Relaxed structures: TiVWCo9

In TiVWCo9, a fraction x of the Co atoms was replaced by Fe. Every composition used one cell of 12 atoms with 9 of these sites, and the atoms and the lattice relaxed.

TiVWCo9 (R3m), relaxed in PBEsol (VASP):
{"group": "R3m", "cell": {"a": 4.982, "c": 18.142}, "sites": [["Co", "9b", 0.0109, 0.5054, 0.222], ["Co", "9b", 0.1685, 0.337, 0.3347], ["Co", "9b", 0.1734, 0.3467, 0.111], ["Ti", "3a", 0, 0, 0.0002], ["V", "3a", 0, 0, 0.7821], ["W", "3a", 0, 0, 0.2204]]}
